Relaxed point defects in Sc5SbTe5 (C2/m)

Each is one defect in a periodic cell, named by the atoms that it adds and removes. Nearby atoms may have rearranged, and its site needn't be the most stable one. Unless it was free, the lattice is the bulk crystal's, which may come from another functional.

One Te vacancy (Sb6Sc30Te29, net moment 1.1 μB), relaxed in r2SCAN+rVV10:
65
Lattice="13.0115 0 0.0117 9.0991 8.7788 -7.7973 -9.0991 8.7788 7.7973" pbc="T T T"
Sc 13.035 8.775 -6.47
Te 19.511 8.804 -6.453
Te 16.892 5.856 -5.167
Te 10.354 8.808 -5.156
Sc 16.848 8.774 -5.202
Te 16.963 11.705 -5.175
Te 7.802 5.886 -3.896
Te 14.308 8.79 -3.89
Sc 5.252 5.867 -2.578
Te 11.724 5.856 -2.613
Te 5.251 8.808 -2.635
Sc 11.769 8.774 -2.577
Te 11.653 11.705 -2.605
Sc 11.769 14.636 -2.577
Sc 5.077 11.705 -2.492
Te 9.082 2.926 -1.426
Sc 2.568 2.926 -1.329
Te 2.61 5.854 -1.325
Sc 9.063 5.868 -1.303
Sc 2.57 8.775 -1.322
Te 9.106 8.804 -1.327
Te 2.544 11.705 -1.304
Sc 2.57 14.635 -1.322
Te 9.106 14.606 -1.327
Sc 9.143 11.705 -1.099
Sb -0.002 2.926 0.025
Sc 6.522 2.926 -0.019
Sc 0.007 5.853 -0.003
Sb 6.502 5.855 0.006
Sb 0.004 8.776 0
Sc 6.498 8.779 0.009
Sc -0.016 11.705 0.025
Sb 6.507 11.705 -0.019
Sb 0.004 14.634 0
Sc 6.498 14.631 0.009
Sb 6.502 17.555 0.006
Sc 10.374 2.926 1.116
Te 3.962 2.926 1.31
Te 10.412 5.827 1.344
Sc 3.936 5.857 1.328
Te 3.896 8.777 1.331
Sc 10.454 8.764 1.32
Sc 3.938 11.705 1.334
Te 3.896 14.633 1.331
Sc 10.454 14.646 1.32
Te 10.435 11.705 1.444
Sc 1.429 2.926 2.498
Te 1.255 5.824 2.641
Sc 7.748 5.857 2.595
Sc 1.254 8.764 2.584
Te 7.793 8.775 2.631
Te 1.278 11.705 2.63
Sc 7.736 11.705 2.611
Sc 1.254 14.646 2.584
Te 5.209 5.842 3.907
Te -1.297 8.746 3.902
Te 5.209 11.705 3.907
Te -3.848 5.824 5.162
Sc -3.848 8.764 5.219
Te 2.625 8.775 5.184
Te -3.871 11.705 5.173
Sc 2.682 11.705 5.204
Te -6.489 8.777 6.473
Sc -0.036 8.764 6.495
Sc -9.092 8.779 7.795
